Relaxed structures: amorphous In57Ga33Zn10 oxide

A learned potential made each cell by melting and quenching, and DFT then relaxed it at 0 K.

A cell of the glass, with its volume free (Ga13In23O58Zn4), relaxed in r2SCAN+rVV10:
98
Lattice="10.8841 0 0 0 10.8841 0 0 0 10.8841" pbc="T T T"
O 7.083 4.901 0.032
In 2.147 8.628 0.275
O 10.457 4.644 0.421
O 1.006 6.89 0.358
O 3.933 7.398 0.421
O 4.782 2.338 0.527
In 8.658 3.598 0.69
In 9.625 0.214 0.8
O 4.476 10.245 0.791
O 7.003 7.857 0.929
O 3.049 4.839 0.963
In 10.104 7.868 1.025
O 7.624 0.317 1.262
O 1.593 2.373 1.335
Zn 6.26 1.648 1.573
Zn 3.363 3.012 1.725
In 1.033 5.207 1.907
Ga 3.898 6.233 1.878
O 2.007 9.248 2.191
O 7.099 3.322 2.337
O 9.281 9.223 2.333
O 10.869 0.549 2.39
O 9.623 3.065 2.545
Ga 6.947 7.088 2.604
O 5.521 5.897 2.681
O 8.437 6.033 2.849
In 3.833 10.216 2.756
O 0.129 6.991 2.869
Ga 0.398 2.256 2.991
In 7.369 10.257 3.092
O 5.62 0.587 3.286
O 2.697 6.05 3.259
O 1.329 3.8 3.446
Ga 5.85 4.207 3.354
O 4.309 3.251 3.593
Ga 8.593 4.169 3.602
Ga 10.316 10.171 3.579
In 1.954 7.913 3.829
O 6.738 8.448 3.794
O 3.06 0.82 3.94
O 3.966 8.537 3.975
Ga 9.732 6.634 4.15
O 8.793 10.758 4.5
Ga 4.632 1.593 4.696
O 7.07 4.411 4.745
O 0.763 9.636 4.684
O 9.836 4.917 4.779
O 0.161 1.666 4.855
In 2.709 4.164 4.893
O 9.593 7.905 5.418
In 5.401 8.379 5.443
In 1.801 0.665 5.582
O 6.096 1.992 5.823
O 1.453 7.232 5.775
In 9.382 1.044 6.039
O 3.166 2.256 6.081
O 3.948 5.228 6.194
O 4.807 10.3 6.224
Ga 7.095 3.488 6.346
Ga 0.339 8.633 6.254
Zn 10.446 4.431 6.531
O 6.817 7.221 6.491
O 8.889 3.001 6.743
O 1.514 4.467 6.69
Ga 2.487 6.25 6.969
O 1.734 10.017 7.001
O 4.064 7.588 7.057
In 8.701 7.445 7.306
In 5.954 0.625 7.499
O 7.977 0.472 7.617
O 10.659 1.098 7.741
In 5.451 6.03 7.653
O 9.741 5.717 7.824
O 10.242 8.863 7.797
In 3.571 9.404 7.794
O 6.682 4.348 7.876
In 2.89 3.199 8.018
O 4.781 1.993 8.61
In 8.962 1.973 8.721
O 1.943 6.726 8.689
In 0.552 10.394 8.818
O 4.233 4.729 8.978
O 5.171 10.152 9.044
O 6.303 7.297 9.232
O 2.128 1.584 9.387
O 1.426 4.118 9.446
In 0.074 5.85 9.502
O 2.504 9.814 9.568
In 5.831 3.54 9.753
Zn 2.911 5.64 10.043
In 3.909 0.753 10.17
O 7.572 2.406 10.163
O 9.233 7.073 10.214
Ga 7.488 6.584 10.443
O 10.162 1.897 10.496
Ga 1.009 2.66 10.507
In 5.488 8.735 10.597
O 10.794 9.661 10.721

A cell of the glass, with its volume free (Ga14In24O61Zn4), relaxed in r2SCAN+rVV10:
103
Lattice="10.913 0 0 0 10.913 0 0 0 10.913" pbc="T T T"
In 9.368 1.463 0.023
In 6.797 4.045 0.169
O 10.572 5.208 0.263
O 2.005 3.14 0.449
Ga 1.439 4.932 0.495
In 0.242 9.475 0.729
Ga 2.986 7.42 0.778
Ga 3.319 10.463 0.875
O 7.731 0.594 1.026
O 7.601 5.79 0.992
In 7.744 9.461 0.952
O 8.57 3.093 1.052
In 4.208 2.433 1.187
O 10.725 0.658 1.491
O 4.362 6.522 1.644
Zn 6.198 6.854 1.584
O 1.569 8.244 1.709
O 2.856 0.979 2.031
O 6.076 3.158 1.98
In 9.257 4.922 1.995
In 1.196 2.195 2.212
O 1.978 5.438 2.161
Ga 7.36 1.852 2.327
O 6.707 8.472 2.422
O 3.781 9.445 2.425
O 9.372 9.334 2.477
O 0.031 3.837 2.936
O 5.829 0.84 3.116
O 10.29 6.469 3.062
O 3.653 3.177 3.163
In 3.822 5.245 3.198
In 10.089 0.06 3.545
In 5.505 9.72 3.533
O 8.569 1.536 3.743
Ga 0.855 5.499 3.703
Ga 9.666 8.022 3.723
In 2.327 8.638 3.731
O 8.348 4.342 3.84
O 0.534 1.556 4.096
Ga 4.887 2.079 4.08
O 0.309 8.955 4.299
O 2.48 6.553 4.41
O 5.399 5.736 4.534
In 9.858 3.113 4.779
Ga 6.913 4.665 4.907
O 4.163 8.729 5.001
O 5.982 3.065 5.212
O 8.62 7.689 5.224
O 6.674 10.098 5.268
Zn 7.799 0.73 5.42
O 0.137 4.954 5.407
O 4.062 1.196 5.531
In 1.987 1.585 5.561
O 2.668 3.649 5.645
O 1.971 10.358 5.63
O 9.776 10.79 5.698
In 4.234 6.838 5.92
Ga 0.298 9.63 6.141
Ga 7.322 8.644 6.192
Zn 4.393 3.494 6.38
O 7.888 5.127 6.435
O 8.478 2.237 6.488
In 9.723 6.253 6.455
In 3.892 10.195 6.497
O 0.422 2.528 6.662
Ga 1.441 4.184 6.957
O 5.995 7.55 6.989
O 0.082 7.936 6.986
O 3.074 5.937 7.373
In 9.971 1.219 7.61
O 8.123 9.438 7.641
Zn 7.077 3.009 7.653
O 5.489 4.294 7.68
O 0.356 10.453 7.945
O 0.334 5.318 7.999
O 3.019 8.739 7.963
O 5.293 10.215 8.041
In 6.934 5.94 8.164
O 2.956 0.706 8.321
In 1.613 7.041 8.362
O 2.499 3.552 8.465
O 8.94 6.647 8.491
O 6.37 1.489 8.671
In 9.737 8.664 8.756
Ga 7.19 10.638 8.796
Ga 4.695 0.857 9.045
Ga 1.892 9.93 8.959
In 3.99 4.915 9.136
O 8.86 0.461 9.2
O 7.812 4.141 9.207
In 4.993 8.434 9.173
In 9.798 4.685 9.372
O 10.572 2.533 9.464
In 1.708 2.006 9.579
O 5.447 6.455 9.576
O 0.826 8.445 9.674
O 6.628 9.403 10.098
O 2.46 6.105 10.329
O 4.833 3.646 10.527
O 1.692 10.877 10.587
O 3.585 8.873 10.688
O 9.397 9.031 10.739
O 4.482 0.717 10.852

A cell of the glass, with its volume free (Ga14In24O61Zn4), relaxed in r2SCAN+rVV10:
103
Lattice="11.0214 0 0 0 11.0214 0 0 0 11.0214" pbc="T T T"
In 2.582 6.259 0.102
O 9.668 3.977 0.245
O 8.383 9.572 0.227
O 6.451 3.568 0.27
In 4.953 9.607 0.26
O 0.177 10.859 0.382
In 2.461 2.803 0.492
O 1.365 4.52 0.938
O 8.775 1.185 0.983
O 4.274 5.271 1.036
O 3.465 10.959 0.964
In 5.517 1.803 1.087
O 7.881 5.961 1.256
O 9.965 8.342 1.54
Ga 1.716 10.958 1.469
In 7.512 8.012 1.576
O 2.562 7.61 1.668
O 1.458 1.744 2.041
In 9.647 10.411 2.033
O 3.964 2.754 2.147
O 5.409 8.844 2.246
In 0.632 7.599 2.388
O 6.514 0.823 2.572
In 0.416 3.779 2.604
O 0.974 9.863 2.748
In 8.137 2.018 2.984
In 4.918 4.517 2.953
Zn 3.965 7.719 2.962
In 8.428 5.143 3.065
O 9.558 3.457 3.225
O 6.816 3.776 3.233
O 10.916 5.782 3.177
O 8.036 9.408 3.155
O 9.773 0.681 3.653
In 6.083 10.158 3.704
In 2.964 1.851 3.807
O 4.784 6.297 4.045
O 1.488 3.334 4.346
O 7.931 6.723 4.261
O 10.817 8.233 4.379
O 4.62 0.467 4.484
O 2.723 8.349 4.454
Ga 1.232 9.567 4.576
O 4.316 3.298 4.831
O 2.007 0.342 5.009
In 8.741 8.536 4.98
O 7.776 1.787 5.19
In 10.911 6.23 5.192
Ga 9.33 0.821 5.416
O 6.408 8.804 5.395
In 5.799 1.986 5.591
In 6.248 6.575 5.577
Ga 0.555 3.214 5.918
O 10.254 4.442 6.033
Ga 3.073 7.383 5.985
Zn 3.683 10.711 6.037
O 8.896 10.239 6.186
O 10.779 1.574 6.435
O 0.673 9.735 6.402
Zn 3.704 4.119 6.499
O 1.438 6.741 6.546
O 7.2 5.016 6.616
O 9.555 7.091 6.634
O 4.225 6.061 6.747
Ga 1.194 0.441 6.78
O 5.401 0.43 7.019
O 3.71 8.88 6.965
O 1.98 3.433 7.112
In 5.938 9.5 7.362
O 5.125 2.971 7.51
In 0.168 8.089 7.597
In 9.141 5.181 7.688
O 2.701 0.429 7.773
O 6.309 7.488 7.851
Ga 6.51 4.059 8.029
Zn 9.081 10.452 8.05
Ga 4.773 6.643 8.516
Ga 2.974 9.16 8.721
In 4.495 1.126 8.801
Ga 1.528 3.916 8.833
O 0.037 5.003 8.803
O 7.319 9.979 8.792
O 8.063 3.75 8.939
O 9.668 8.711 8.883
O 1.233 9.093 9.113
O 9.148 0.854 9.304
O 5.687 5.231 9.253
O 4.441 10.06 9.284
O 3.506 7.478 9.515
In 7.726 7.993 9.484
O 2.978 4.71 9.682
O 8.777 6.138 9.745
O 1.103 2.422 9.905
Ga 7.841 0.122 10.44
O 4.196 2.454 10.39
Ga 10.514 5.473 10.526
Ga 4.819 4.296 10.582
In 10.738 8.92 10.642
O 6.049 0.452 10.666
In 10.257 1.914 10.673
Ga 7.91 4.622 10.768
O 6.195 7.947 10.883
O 0.518 6.918 10.961

A cell of the glass, with its volume free (Ga13In23O58Zn4), relaxed in r2SCAN+rVV10:
98
Lattice="10.7665 0 0 0 10.7665 0 0 0 10.7665" pbc="T T T"
O 8.561 2.272 0.144
O 3.522 3.886 0.266
O 1.028 1.723 0.637
Zn 8.053 4.102 0.643
In 0.049 5.636 1.03
In 9.026 8.839 0.974
Ga 6.241 7.283 1.092
In 1.366 10.454 1.148
O 7.684 10.669 1.119
Ga 2.065 3.158 1.275
O 3.389 10.735 1.371
Ga 9.053 1.201 1.524
In 5.129 4.464 1.554
O 4.585 7.85 1.587
Ga 4.72 1.281 1.762
O 6.835 5.675 1.846
O 10.168 10.471 1.793
O 9.929 7.228 2.077
O 9.36 4.516 2.228
O 7.386 8.262 2.151
O 1.859 8.655 2.175
O 6.055 2.732 2.292
O 1.356 4.485 2.408
O 3.289 2.371 2.535
Ga 7.009 10.001 2.751
In 3.707 9.379 2.985
O 5.411 10.761 2.986
O 4.135 5.439 3.097
O 8.677 1.821 3.279
In 8.319 6.072 3.361
O 0.606 1.766 3.533
Zn 10.501 3.55 3.547
In 0.454 7.952 3.569
Ga 7.139 2.769 3.792
Ga 2.389 1.569 4.003
O 8.271 9.874 4.046
In 2.401 4.955 4.25
In 9.882 0.454 4.443
Ga 4.991 6.501 4.363
O 7.94 4.268 4.639
O 6.749 6.879 4.579
O 4.183 8.166 4.597
O 2.911 10.688 4.582
O 0.291 9.596 4.723
O 1.614 6.803 4.856
O 9.47 7.137 4.867
O 6.148 2.191 5.227
O 2.876 2.921 5.276
O 0.509 4.317 5.299
In 7.774 8.457 5.515
O 4.274 5.293 5.663
O 6.195 9.916 6.03
Ga 4.502 9.211 6.086
O 0.529 1.26 6.282
In 4.7 3.218 6.25
In 0.114 6.394 6.302
In 1.483 10.061 6.285
O 8.918 0.022 6.473
Ga 7.983 4.266 6.489
In 6.873 0.916 6.829
In 1.495 3.152 6.88
O 8.243 2.541 7.103
O 5.191 7.864 7.188
O 3.274 9.967 7.239
Ga 9.761 1.491 7.401
O 9.248 5.338 7.418
O 0.369 8.437 7.414
O 6.55 4.943 7.535
In 4.66 6.002 7.614
O 7.958 7.992 7.594
O 5.145 1.773 7.814
O 1.137 5.329 7.921
O 3.704 4.131 8.049
In 9.315 9.518 8.225
O 10.639 2.955 8.296
O 2.291 1.839 8.681
In 6.23 8.894 8.668
O 7.386 10.657 8.748
O 10.278 0.509 8.946
Ga 10.396 4.672 8.903
In 7.771 6.158 8.87
In 3.574 0.265 9.093
Zn 0.805 8.168 9.321
In 5.023 3.155 9.437
O 4.037 6.569 9.532
Ga 0.678 1.822 9.612
In 2.488 5.21 9.636
O 4.711 9.529 9.839
O 9.717 8.39 9.917
O 1.928 9.671 10.002
O 9.216 5.344 10.175
O 6.901 7.526 10.157
Zn 7.075 0.987 10.324
O 0.842 4.128 10.436
O 6.319 4.399 10.413
O 1.479 6.842 10.613
O 5.175 1.458 10.668
In 3.319 8.182 10.757

A cell of the glass, with its volume free (Ga14In22O58Zn4), relaxed in r2SCAN+rVV10:
98
Lattice="10.7143 0 0 0 10.7143 0 0 0 10.7143" pbc="T T T"
Ga 1.681 2.917 0.217
O 2.354 4.736 0.25
In 2.489 8.53 0.33
Ga 0.802 5.767 0.508
In 8.438 7.741 0.46
O 6.381 7.96 0.498
O 4.084 10.013 0.457
O 6.388 0.702 0.8
O 7.699 3.145 0.804
O 9.149 5.909 1.008
O 0.185 3.865 1.179
O 5.451 4.794 1.174
Ga 0.401 0.153 1.298
In 3.985 1.176 1.382
O 9.319 9.258 1.524
O 1.763 1.559 1.579
O 3.795 7.559 1.685
In 8.038 0.348 2.103
O 9.877 1.242 2.086
In 5.299 9.054 2.055
O 1.398 9.48 2.098
Ga 6.4 3.346 2.151
Ga 4.902 6.182 2.224
O 1.091 6.56 2.173
O 4.755 2.575 2.76
Zn 8.709 5.312 2.808
In 10.649 8.117 2.994
In 0.381 2.691 3.108
O 4.092 10.574 3.153
O 6.083 7.206 3.291
O 6.822 9.84 3.274
O 7.187 1.86 3.351
O 6.993 4.528 3.471
Ga 2.094 5.842 3.545
Zn 2.217 10.396 3.642
O 3.965 5.486 3.743
O 1.762 4.071 3.809
Zn 3.549 3.481 3.999
O 9.684 4.011 3.997
O 9.131 6.856 3.976
O 9.732 9.545 4.187
In 5.434 1.023 4.353
O 1.169 1.164 4.435
In 7.869 8.528 4.495
O 1.178 6.969 4.756
In 8.021 3.006 4.893
In 6.07 5.778 4.898
O 3.699 2.12 5.397
In 10.03 5.541 5.596
O 1.91 9.737 5.564
O 5.678 10.26 5.846
In 10.36 10.352 5.927
Ga 2.244 1.071 6.033
O 8.977 1.439 6.017
O 7.961 4.842 5.988
O 6.343 2.222 6.051
O 6.79 7.464 6.054
O 3.907 7.57 6.076
Ga 2.063 7.987 6.069
Ga 5.344 8.618 6.482
O 5.197 4.871 6.563
O 8.375 9.413 6.577
O 0.166 4.018 6.811
In 7.278 0.464 6.988
O 0.716 0.98 7.167
O 9.696 6.862 7.195
In 4.584 2.577 7.36
In 3.691 5.99 7.509
O 1.732 6.778 7.469
Ga 8.145 7.785 7.588
O 3.271 0.878 7.679
In 9.922 2.322 7.737
In 7.027 4.669 7.81
O 0.186 9.197 7.879
O 2.987 4.109 8.115
Ga 1.158 4.302 8.344
O 5.696 8.796 8.313
O 5.888 0.963 8.484
Ga 0.276 7.314 8.554
Zn 1.638 10.572 8.556
O 7.24 6.504 8.738
O 8.68 0.755 8.779
O 8.424 3.413 8.802
O 5.709 3.526 8.972
O 2.817 9.096 9.023
In 4.444 10.37 9.093
Ga 9.756 10.018 9.167
O 8.739 8.509 9.3
O 0.591 2.808 9.385
O 0.052 5.429 9.398
O 4.353 6.358 9.438
Ga 5.825 7.407 9.558
In 7.04 1.935 9.916
In 4.241 4.357 10.225
O 0.438 10.629 10.205
O 3.512 2.348 10.449
O 0.766 7.554 10.407
In 9.319 4.096 10.561
